Relaxed structures from a DFT study of Ni on W's site at the 1/2⟨111⟩ 71° mixed dislocation in W (Im-3m)

They can include metastable forms and reference structures, such as a clean host or a free molecule. Learned potentials proposed many of the starting structures, and made any amorphous part.

The defect in the dipole's cell (NiW608), relaxed in PBEsol with the first 426 atoms held:
609
Lattice="37.532 0 -0.4553 1.2473 31.2353 0.4388 0 0 8.1959" pbc="T T T"
W 36.922 8.81 -0.157
W 33.022 10.916 -0.154
W 36.726 13.341 -0.213
W 25.342 1.913 -0.13
W 33.29 2.059 -0.055
W 29.279 4.149 -0.1
W 21.42 4.219 -0.142
W 37.208 4.397 -0.07
W 25.363 6.362 -0.116
W 33.159 6.452 -0.11
W 17.566 6.561 -0.118
W 29.231 8.595 -0.12
W 21.526 8.669 -0.101
W 25.385 10.83 -0.106
W 17.797 11.057 -0.054
W 29.192 13.066 -0.135
W 21.614 13.177 -0.065
W 37.399 0.061 0.01
W 13.908 8.953 -0.039
W 6.756 9.249 0.12
W 10.371 11.446 0.058
W 2.994 11.273 0.212
W 26.29 24.372 0.174
W 22.369 26.709 0.159
W 22.564 31.059 0.244
W 3.523 6.744 0.343
W 26.559 28.706 0.284
W 30.724 26.583 0.443
W 30.574 30.956 0.372
W 3.838 2.419 0.469
W 34.691 28.949 0.456
W 7.907 4.784 0.565
W 35.304 20.107 0.642
W 34.958 24.601 0.555
W 20.04 2.066 0.737
W 11.978 2.424 0.666
W 35.546 11.012 0.735
W 35.432 15.554 0.689
W 31.661 17.626 0.715
W 31.445 22.164 0.694
W 27.98 1.911 0.811
W 24.043 4.155 0.781
W 31.907 4.207 0.823
W 16.131 4.413 0.751
W 27.957 6.356 0.797
W 20.171 6.474 0.792
W 35.771 6.537 0.798
W 12.288 6.76 0.789
W 24.091 8.611 0.802
W 31.803 8.641 0.783
W 16.423 8.842 0.838
W 27.934 10.818 0.79
W 20.313 10.959 0.836
W 24.13 13.098 0.822
W 31.718 13.124 0.751
W 27.919 15.289 0.785
W 24.166 17.601 0.849
W 27.91 19.725 0.782
W 35.968 2.169 0.872
W 12.826 11.303 0.92
W 20.399 15.504 0.876
W 24.369 22.143 0.865
W 9.076 9.259 1.008
W 1.271 26.945 0.972
W 5.451 11.428 1.072
W 1.678 13.475 1.123
W 1.591 18.018 1.079
W 25.101 26.576 1.12
W 21.138 28.942 1.104
W 1.912 8.925 1.174
W 25.244 30.956 1.188
W 2.36 4.516 1.311
W 6.277 6.861 1.318
W 29.261 28.708 1.277
W 33.258 31.059 1.315
W 2.561 0.18 1.399
W 6.558 2.53 1.437
W 29.542 24.377 1.395
W 33.459 26.722 1.402
W 37.383 29.07 1.386
W 37.806 20.226 1.523
W 33.908 22.313 1.539
W 37.581 24.701 1.46
W 14.682 2.297 1.61
W 10.719 4.663 1.593
W 34.229 13.221 1.635
W 37.92 15.684 1.569
W 34.142 17.763 1.59
W 30.37 19.81 1.641
W 22.698 1.971 1.667
W 30.627 1.967 1.747
W 26.66 4.128 1.707
W 18.784 4.309 1.671
W 34.549 4.293 1.742
W 22.768 6.404 1.702
W 30.556 6.389 1.712
W 14.949 6.658 1.708
W 26.66 8.584 1.707
W 18.968 8.748 1.732
W 34.368 8.715 1.682
W 30.483 10.849 1.685
W 22.843 10.88 1.731
W 26.659 13.057 1.709
W 30.436 15.331 1.663
W 26.661 17.521 1.716
W 26.745 21.979 1.705
W 11.452 9.096 1.848
W 15.3 11.17 1.795
W 19.111 13.28 1.779
W 22.894 15.396 1.759
W 22.994 19.936 1.793
W 7.911 11.514 1.931
W 23.532 24.479 1.924
W 4.376 9.074 2.019
W 4.16 13.613 1.998
W 23.842 28.814 2.048
W 19.877 31.177 2.043
W 0.517 11.131 2.072
W 27.912 26.455 2.149
W 27.909 30.916 2.146
W 0.861 6.637 2.158
W 31.981 28.82 2.245
W 35.952 31.177 2.249
W 1.129 2.289 2.257
W 5.096 4.655 2.27
W 36.144 26.841 2.329
W 9.261 2.533 2.429
W 36.43 22.428 2.415
W 32.297 24.494 2.371
W 17.369 2.176 2.541
W 9.531 6.867 2.54
W 36.726 13.341 2.519
W 32.94 15.429 2.542
W 36.627 17.897 2.471
W 32.826 19.965 2.501
W 25.342 1.913 2.602
W 29.279 4.149 2.632
W 21.42 4.219 2.59
W 13.451 4.529 2.555
W 25.363 6.362 2.616
W 33.159 6.452 2.622
W 17.566 6.561 2.614
W 29.231 8.595 2.612
W 21.526 8.669 2.631
W 36.922 8.81 2.575
W 25.385 10.83 2.626
W 33.022 10.916 2.578
W 29.192 13.066 2.597
W 25.4 15.314 2.639
W 29.167 17.53 2.582
W 29.065 21.989 2.593
W 37.399 0.061 2.742
W 33.29 2.059 2.677
W 37.208 4.397 2.662
W 13.908 8.953 2.693
W 17.797 11.057 2.678
W 21.614 13.177 2.667
W 21.683 17.723 2.705
W 25.449 19.793 2.655
W 10.371 11.446 2.79
W 2.529 29.18 2.769
W 6.756 9.249 2.852
W 2.994 11.273 2.944
W 2.88 15.809 2.904
W 26.289 24.372 2.905
W 22.369 26.709 2.891
W 26.559 28.706 3.016
W 22.564 31.059 2.976
W 3.523 6.744 3.075
W 30.574 30.956 3.104
W 3.838 2.419 3.201
W 30.724 26.583 3.175
W 34.69 28.949 3.188
W 7.907 4.784 3.297
W 34.958 24.601 3.287
W 11.978 2.424 3.398
W 35.432 15.554 3.421
W 31.661 17.626 3.447
W 35.304 20.107 3.374
W 31.445 22.164 3.426
W 27.98 1.911 3.543
W 20.04 2.066 3.469
W 24.043 4.155 3.513
W 16.131 4.413 3.483
W 27.957 6.356 3.529
W 20.171 6.474 3.524
W 35.771 6.537 3.53
W 12.288 6.76 3.521
W 24.091 8.611 3.534
W 31.803 8.641 3.515
W 27.934 10.818 3.522
W 35.546 11.012 3.467
W 31.718 13.124 3.483
W 27.919 15.289 3.517
W 27.909 19.725 3.514
W 35.968 2.169 3.604
W 31.907 4.207 3.555
W 16.423 8.842 3.57
W 20.313 10.959 3.568
W 24.13 13.098 3.554
W 20.399 15.504 3.608
W 24.166 17.601 3.581
W 24.369 22.143 3.597
W 9.076 9.259 3.741
W 12.826 11.303 3.652
W 1.271 26.945 3.704
W 5.451 11.428 3.804
W 1.591 18.018 3.811
W 21.138 28.942 3.835
W 1.912 8.925 3.906
W 1.678 13.475 3.855
W 25.101 26.576 3.852
W 25.244 30.956 3.92
W 2.36 4.516 4.043
W 6.277 6.861 4.05
W 29.261 28.708 4.009
W 33.258 31.059 4.047
W 2.561 0.18 4.131
W 29.542 24.378 4.127
W 33.459 26.722 4.134
W 37.383 29.07 4.118
W 6.558 2.53 4.169
W 37.581 24.701 4.192
W 14.682 2.297 4.342
W 10.719 4.663 4.325
W 37.92 15.684 4.301
W 34.142 17.763 4.322
W 37.806 20.226 4.255
W 33.908 22.313 4.271
W 22.698 1.971 4.399
W 26.66 4.128 4.439
W 18.784 4.309 4.403
W 22.768 6.404 4.434
W 30.556 6.389 4.444
W 14.949 6.658 4.44
W 26.66 8.584 4.439
W 34.368 8.715 4.414
W 30.483 10.849 4.417
W 26.659 13.057 4.441
W 34.229 13.221 4.367
W 30.436 15.331 4.395
W 26.661 17.521 4.448
W 30.37 19.81 4.373
W 26.745 21.979 4.436
W 30.627 1.967 4.479
W 34.549 4.293 4.474
W 18.968 8.748 4.464
W 22.843 10.88 4.463
W 15.3 11.17 4.526
W 19.111 13.28 4.511
W 22.894 15.396 4.491
W 22.995 19.936 4.525
W 11.452 9.096 4.58
W 7.911 11.514 4.663
W 4.16 13.613 4.73
W 23.532 24.479 4.656
W 4.376 9.074 4.751
W 0.517 11.131 4.804
W 23.842 28.814 4.78
W 19.877 31.177 4.775
W 0.861 6.637 4.89
W 27.912 26.455 4.881
W 27.908 30.916 4.878
W 1.129 2.289 4.989
W 5.096 4.655 5.002
W 31.981 28.82 4.977
W 35.952 31.177 4.981
W 36.43 22.428 5.147
W 32.297 24.494 5.102
W 36.144 26.841 5.061
W 9.261 2.533 5.161
W 36.627 17.897 5.203
W 32.826 19.965 5.233
W 25.342 1.913 5.334
W 17.369 2.176 5.273
W 21.42 4.219 5.322
W 13.451 4.529 5.287
W 25.363 6.362 5.348
W 17.566 6.561 5.346
W 9.53 6.866 5.272
W 29.231 8.595 5.344
W 36.922 8.81 5.307
W 33.022 10.916 5.31
W 29.192 13.066 5.329
W 36.726 13.341 5.251
W 32.94 15.429 5.274
W 29.167 17.53 5.314
W 29.065 21.989 5.325
W 33.29 2.059 5.409
W 29.279 4.149 5.364
W 37.207 4.397 5.394
W 33.159 6.452 5.354
W 21.526 8.669 5.363
W 13.908 8.953 5.425
W 25.385 10.83 5.358
W 17.797 11.057 5.41
W 21.614 13.177 5.399
W 25.4 15.314 5.371
W 21.683 17.723 5.437
W 25.449 19.793 5.387
W 37.399 0.061 5.474
W 10.371 11.446 5.522
W 2.529 29.18 5.501
W 6.756 9.249 5.584
W 2.88 15.809 5.636
W 26.29 24.372 5.637
W 22.369 26.709 5.623
W 2.994 11.273 5.676
W 26.559 28.706 5.748
W 22.564 31.059 5.708
W 3.523 6.744 5.807
W 30.574 30.956 5.836
W 3.838 2.419 5.933
W 30.724 26.583 5.907
W 34.69 28.949 5.92
W 7.907 4.784 6.029
W 34.958 24.601 6.019
W 11.978 2.424 6.13
W 35.304 20.107 6.106
W 20.04 2.066 6.201
W 24.043 4.155 6.245
W 16.131 4.413 6.215
W 31.803 8.641 6.246
W 35.546 11.012 6.199
W 31.718 13.124 6.215
W 27.919 15.289 6.249
W 35.432 15.554 6.153
W 31.661 17.626 6.179
W 27.909 19.725 6.246
W 31.445 22.164 6.158
W 27.98 1.911 6.275
W 35.968 2.169 6.336
W 31.907 4.207 6.287
W 27.957 6.356 6.261
W 20.171 6.474 6.256
W 35.771 6.537 6.262
W 12.288 6.76 6.253
W 24.091 8.611 6.266
W 16.423 8.842 6.302
W 27.934 10.818 6.254
W 20.313 10.959 6.3
W 24.13 13.098 6.286
W 20.399 15.504 6.34
W 24.166 17.601 6.313
W 24.369 22.143 6.329
W 12.826 11.303 6.384
W 1.271 26.945 6.436
W 9.076 9.26 6.472
W 5.451 11.428 6.536
W 1.591 18.018 6.543
W 1.912 8.925 6.638
W 1.678 13.475 6.587
W 25.101 26.576 6.584
W 21.138 28.942 6.567
W 29.261 28.708 6.741
W 25.244 30.956 6.652
W 2.36 4.516 6.775
W 6.277 6.861 6.782
W 33.258 31.059 6.779
W 2.561 0.18 6.863
W 6.558 2.53 6.901
W 29.542 24.377 6.859
W 37.581 24.701 6.924
W 33.459 26.722 6.866
W 37.383 29.07 6.85
W 37.92 15.684 7.033
W 37.806 20.226 6.987
W 33.908 22.313 7.003
W 22.698 1.971 7.132
W 14.682 2.297 7.074
W 18.784 4.309 7.135
W 10.719 4.663 7.057
W 34.368 8.715 7.146
W 30.483 10.849 7.149
W 34.229 13.221 7.099
W 30.436 15.331 7.127
W 34.142 17.763 7.054
W 30.37 19.81 7.105
W 30.627 1.967 7.211
W 26.66 4.128 7.171
W 34.549 4.293 7.206
W 22.768 6.404 7.166
W 30.556 6.389 7.176
W 14.949 6.658 7.172
W 26.66 8.584 7.171
W 18.968 8.748 7.196
W 22.843 10.88 7.195
W 26.659 13.057 7.173
W 19.111 13.28 7.243
W 22.894 15.396 7.223
W 26.661 17.521 7.18
W 26.745 21.979 7.169
W 11.452 9.096 7.312
W 15.3 11.17 7.259
W 22.995 19.936 7.257
W 7.911 11.514 7.395
W 23.532 24.479 7.388
W 4.376 9.074 7.483
W 0.517 11.131 7.536
W 4.16 13.613 7.462
W 23.842 28.814 7.512
W 19.877 31.177 7.507
W 0.861 6.637 7.622
W 27.912 26.455 7.613
W 27.909 30.916 7.61
W 1.129 2.289 7.721
W 5.096 4.655 7.734
W 31.981 28.82 7.709
W 35.952 31.177 7.713
W 32.297 24.494 7.835
W 36.144 26.841 7.793
W 9.261 2.532 7.893
W 36.627 17.897 7.935
W 36.43 22.428 7.879
W 17.369 2.176 8.005
W 13.451 4.529 8.019
W 9.531 6.866 8.004
W 32.94 15.429 8.006
W 29.167 17.53 8.046
W 32.826 19.965 7.965
W 25.4 15.314 8.103
W 25.449 19.793 8.119
W 29.065 21.989 8.057
W 21.683 17.723 8.169
W 2.529 29.18 8.234
W 2.88 15.809 8.368
W 6.654 13.71 0.131
W 7.911 0.321 0.568
W 15.942 0.06 0.672
W 16.619 13.395 0.892
W 16.706 17.963 0.935
W 20.519 20.07 0.919
W 9.16 13.719 0.997
W 12.926 15.848 0.955
W 9.164 18.185 1.004
W 5.343 20.393 1.028
W 12.963 20.389 0.966
W 1.454 22.524 1.032
W 16.848 22.491 0.982
W 9.195 22.654 0.987
W 20.87 24.58 1.006
W 5.269 24.849 1.002
W 13.035 24.806 0.992
W 17.032 26.927 1.043
W 9.162 27.108 1.008
W 5.194 29.271 0.968
W 13.121 29.262 1.046
W 5.386 15.909 1.051
W 10.575 0.28 1.525
W 15.42 15.737 1.838
W 19.199 17.848 1.822
W 11.654 13.641 1.864
W 7.904 15.954 1.929
W 11.692 18.147 1.892
W 15.502 20.282 1.879
W 7.891 20.424 1.924
W 19.393 22.397 1.876
W 4.021 22.598 1.931
W 11.729 22.627 1.904
W 15.645 24.764 1.923
W 7.868 24.879 1.917
W 3.916 27.031 1.891
W 11.778 27.078 1.933
W 7.843 29.323 1.903
W 4.105 18.116 1.963
W 19.687 26.825 1.962
W 15.778 29.171 1.978
W 5.247 0.28 2.342
W 13.254 0.178 2.469
W 14.136 13.518 2.74
W 17.909 15.622 2.723
W 10.421 15.929 2.806
W 14.201 18.073 2.776
W 6.632 18.176 2.849
W 18.02 20.185 2.768
W 10.44 20.416 2.816
W 21.91 22.286 2.753
W 6.603 22.644 2.831
W 14.286 22.57 2.812
W 18.251 24.676 2.832
W 2.664 24.786 2.824
W 10.461 24.87 2.826
W 6.544 27.089 2.814
W 10.479 29.323 2.843
W 6.655 13.71 2.863
W 2.801 20.323 2.868
W 14.393 27.008 2.852
W 18.45 29.061 2.905
W 7.913 0.32 3.3
W 15.941 0.06 3.404
W 16.619 13.395 3.624
W 9.161 13.72 3.728
W 12.927 15.846 3.687
W 16.707 17.961 3.667
W 9.168 18.194 3.74
W 20.518 20.07 3.651
W 12.974 20.365 3.72
W 16.838 22.491 3.717
W 9.169 22.655 3.742
W 20.868 24.58 3.737
W 5.267 24.849 3.734
W 13.048 24.828 3.748
W 9.168 27.099 3.743
W 5.195 29.27 3.699
W 5.386 15.91 3.783
W 5.341 20.392 3.761
W 1.455 22.524 3.765
W 17.033 26.928 3.776
W 13.122 29.263 3.779
W 10.576 0.28 4.258
W 11.655 13.641 4.596
W 15.419 15.738 4.57
W 19.198 17.848 4.554
W 11.69 18.147 4.624
W 15.502 20.283 4.61
W 19.395 22.397 4.607
W 7.869 24.881 4.648
W 3.915 27.031 4.623
W 7.842 29.325 4.635
W 7.904 15.953 4.66
W 4.105 18.116 4.695
W 7.892 20.423 4.655
W 4.023 22.598 4.663
W 11.73 22.629 4.651
W 15.645 24.761 4.654
W 19.686 26.825 4.695
W 11.775 27.079 4.663
W 15.777 29.169 4.709
W 5.247 0.281 5.074
W 13.255 0.179 5.201
W 14.137 13.516 5.472
W 17.909 15.62 5.455
W 10.421 15.93 5.538
W 14.206 18.063 5.511
W 18.019 20.185 5.5
W 21.911 22.286 5.485
W 6.545 27.088 5.546
W 6.654 13.71 5.595
W 6.633 18.177 5.581
W 2.8 20.324 5.6
W 10.45 20.439 5.571
W 6.593 22.644 5.566
W 14.26 22.571 5.568
W 18.249 24.676 5.564
W 2.662 24.786 5.555
W 10.474 24.847 5.582
W 14.399 27.016 5.587
W 18.45 29.062 5.637
W 10.479 29.321 5.576
W 7.912 0.32 6.032
W 15.941 0.06 6.136
W 16.619 13.395 6.356
W 12.925 15.848 6.42
W 16.706 17.964 6.4
W 20.518 20.07 6.383
W 16.847 22.491 6.444
W 5.195 29.27 6.432
W 9.161 13.72 6.46
W 5.386 15.91 6.515
W 9.165 18.186 6.466
W 5.344 20.392 6.493
W 12.974 20.365 6.452
W 1.454 22.524 6.497
W 9.167 22.656 6.473
W 20.869 24.581 6.47
W 5.27 24.849 6.466
W 13.048 24.829 6.479
W 17.032 26.926 6.507
W 9.162 27.106 6.47
W 13.12 29.262 6.511
W 10.575 0.281 6.99
W 11.655 13.641 7.328
W 15.42 15.737 7.301
W 19.199 17.848 7.286
W 15.499 20.285 7.342
W 19.395 22.397 7.341
W 7.904 15.953 7.393
W 4.105 18.116 7.427
W 11.691 18.15 7.356
W 7.896 20.426 7.388
W 4.021 22.598 7.394
Ni 11.73 22.627 7.376
W 15.641 24.76 7.386
W 7.872 24.878 7.38
W 19.687 26.825 7.427
W 3.915 27.031 7.355
W 11.777 27.074 7.396
W 15.778 29.17 7.441
W 7.841 29.325 7.367
W 5.247 0.28 7.806
W 13.254 0.178 7.933
W 14.136 13.517 8.204
W 17.909 15.621 8.187
W 14.204 18.066 8.244
W 18.018 20.185 8.232
W 21.911 22.286 8.216
W 10.421 15.931 8.27
W 6.633 18.178 8.312
W 2.801 20.323 8.332
W 10.439 20.416 8.279
W 6.594 22.644 8.3
W 14.288 22.572 8.276
W 18.248 24.676 8.295
W 2.663 24.786 8.288
W 10.462 24.871 8.29
W 14.398 27.016 8.321
W 6.545 27.087 8.278
W 10.48 29.32 8.307
W 18.45 29.061 8.369

The defect in the perfect supercell (NiW215), relaxed in PBEsol with the first 36 atoms held:
216
Lattice="20.6059 0 -0.9107 11.5908 20.0759 0 0 0 8.1959" pbc="T T T"
W 7.727 8.923 0
W 11.591 11.153 0
W 23.182 13.384 0
W 19.318 15.615 0
W 10.303 8.923 0.911
W 6.439 11.153 0.911
W 18.03 13.384 0.911
W 21.894 15.615 0.911
W 9.015 6.692 1.821
W 9.015 11.153 1.821
W 20.606 13.384 1.821
W 20.606 17.845 1.821
W 7.727 8.923 2.732
W 11.591 11.153 2.732
W 23.182 13.384 2.732
W 19.318 15.615 2.732
W 10.303 8.923 3.643
W 6.439 11.153 3.643
W 18.03 13.384 3.643
W 21.894 15.615 3.643
W 9.015 6.692 4.553
W 9.015 11.153 4.553
W 20.606 13.384 4.553
W 20.606 17.845 4.553
W 7.727 8.923 5.464
W 11.591 11.153 5.464
W 23.182 13.384 5.464
W 19.318 15.615 5.464
W 10.303 8.923 6.375
W 6.439 11.153 6.375
W 18.03 13.384 6.375
W 21.894 15.615 6.375
W 9.015 6.692 7.285
W 9.015 11.153 7.285
W 20.606 13.384 7.285
W 20.606 17.845 7.285
W 20.602 0.006 -0.908
W 7.726 0 0
W 15.462 0.006 0
W 3.86 2.231 -0.001
W 11.594 2.231 -0.001
Ni 19.316 2.218 -0.003
W 7.726 4.461 0
W 15.463 4.458 0
W 23.174 4.457 0
W 3.86 6.688 0
W 11.592 6.691 0
W 19.318 6.681 0
W 15.456 8.92 0
W 23.18 8.921 0
W 19.318 11.151 0
W 7.728 13.386 0
W 15.453 13.385 0
W 11.59 15.62 0.001
W 27.047 15.617 0.001
W 15.45 17.849 0
W 23.183 17.847 0
W 30.908 17.857 0.001
W 2.567 0.005 0.911
W 10.304 0.001 0.91
W 18.033 0.01 0.907
W 6.436 2.231 0.911
W 14.171 2.232 0.912
W 21.884 2.232 0.907
W 10.304 4.461 0.91
W 18.036 4.456 0.907
W 6.438 6.691 0.91
W 14.171 6.688 0.91
W 21.891 6.687 0.912
W 18.031 8.918 0.91
W 14.168 11.153 0.91
W 21.893 11.152 0.911
W 10.303 13.386 0.911
W 25.759 13.386 0.91
W 14.165 15.618 0.911
W 29.622 15.621 0.91
W 18.028 17.847 0.91
W 25.761 17.85 0.91
W 5.147 0.002 1.821
W 12.883 0.002 1.821
W 20.589 0.031 1.801
W 9.015 2.231 1.821
W 16.773 2.232 1.803
W 20.59 4.435 1.803
W 5.147 4.46 1.821
W 12.882 4.46 1.821
W 16.744 6.688 1.821
W 5.15 8.921 1.821
W 12.879 8.923 1.821
W 20.605 8.918 1.821
W 16.742 11.152 1.821
W 24.469 11.152 1.822
W 12.878 13.386 1.822
W 16.741 15.616 1.821
W 24.47 15.616 1.822
W 12.876 17.85 1.823
W 28.334 17.849 1.822
W 7.727 0 2.732
W 15.458 0.005 2.732
W 3.86 2.231 2.732
W 11.593 2.231 2.733
W 19.317 2.232 2.723
W 7.727 4.46 2.732
W 15.459 4.458 2.732
W 23.178 4.46 2.732
W 3.86 6.689 2.732
W 11.593 6.691 2.732
W 19.319 6.687 2.732
W 15.456 8.919 2.733
W 23.18 8.921 2.732
W 19.318 11.151 2.732
W 7.727 13.385 2.733
W 15.454 13.385 2.732
W 11.59 15.62 2.732
W 27.047 15.62 2.733
W 15.451 17.848 2.732
W 23.184 17.847 2.732
W 30.909 17.853 2.733
W 2.571 0.002 3.642
W 10.305 0.001 3.643
W 18.034 0.009 3.64
W 6.436 2.231 3.642
W 14.178 2.232 3.64
W 21.887 2.231 3.638
W 10.304 4.461 3.642
W 18.034 4.455 3.638
W 6.438 6.691 3.643
W 14.169 6.691 3.643
W 21.888 6.681 3.639
W 18.031 8.919 3.642
W 14.167 11.152 3.643
W 21.892 11.151 3.643
W 10.303 13.387 3.643
W 25.758 13.386 3.642
W 14.164 15.617 3.642
W 18.029 17.847 3.642
W 25.76 17.848 3.643
W 12.872 17.858 4.549
W 5.148 0.002 4.553
W 12.882 0.003 4.554
W 20.602 0.008 4.557
W 9.015 2.231 4.553
W 16.75 2.232 4.557
W 5.148 4.459 4.553
W 12.882 4.46 4.553
W 20.602 4.455 4.556
W 16.749 6.681 4.557
W 5.15 8.92 4.553
W 12.88 8.921 4.553
W 20.606 8.92 4.553
W 16.743 11.152 4.553
W 24.469 11.152 4.554
W 12.877 13.386 4.553
W 9.015 15.618 4.553
W 16.741 15.617 4.553
W 24.471 15.618 4.553
W 28.339 17.858 4.557
W 7.726 0.001 5.464
W 15.459 0.003 5.464
W 3.852 2.231 5.467
W 11.594 2.231 5.464
W 19.32 2.234 5.472
W 7.725 4.461 5.463
W 15.458 4.46 5.464
W 3.861 6.69 5.464
W 11.592 6.691 5.464
W 19.317 6.686 5.463
W 15.456 8.921 5.464
W 23.18 8.918 5.463
W 19.318 11.15 5.464
W 7.729 13.387 5.464
W 15.454 13.386 5.464
W 11.59 15.619 5.464
W 27.047 15.617 5.464
W 15.452 17.846 5.464
W 23.184 17.847 5.464
W 30.908 17.852 5.464
W 2.571 0.004 6.374
W 10.304 0.001 6.374
W 18.047 0.03 6.394
W 6.437 2.23 6.373
W 14.17 2.232 6.375
W 21.862 2.23 6.393
W 18.047 4.433 6.394
W 2.572 4.457 6.375
W 10.303 4.461 6.374
W 6.437 6.69 6.375
W 14.17 6.69 6.375
W 21.892 6.689 6.374
W 18.031 8.918 6.375
W 14.167 11.153 6.375
W 21.894 11.152 6.374
W 10.303 13.386 6.375
W 25.758 13.385 6.375
W 14.164 15.619 6.374
W 29.622 15.621 6.375
W 18.028 17.847 6.375
W 25.761 17.849 6.375
W 5.147 0.002 7.285
W 12.883 0.002 7.286
W 9.015 2.231 7.285
W 16.751 2.232 7.289
W 5.148 4.46 7.285
W 12.883 4.46 7.286
W 20.602 4.451 7.29
W 16.745 6.689 7.284
W 5.151 8.922 7.285
W 12.88 8.921 7.285
W 20.605 8.917 7.286
W 16.743 11.152 7.285
W 24.468 11.151 7.286
W 12.878 13.386 7.285
W 16.742 15.615 7.285
W 24.471 15.617 7.285
W 12.877 17.849 7.285
W 28.336 17.852 7.285
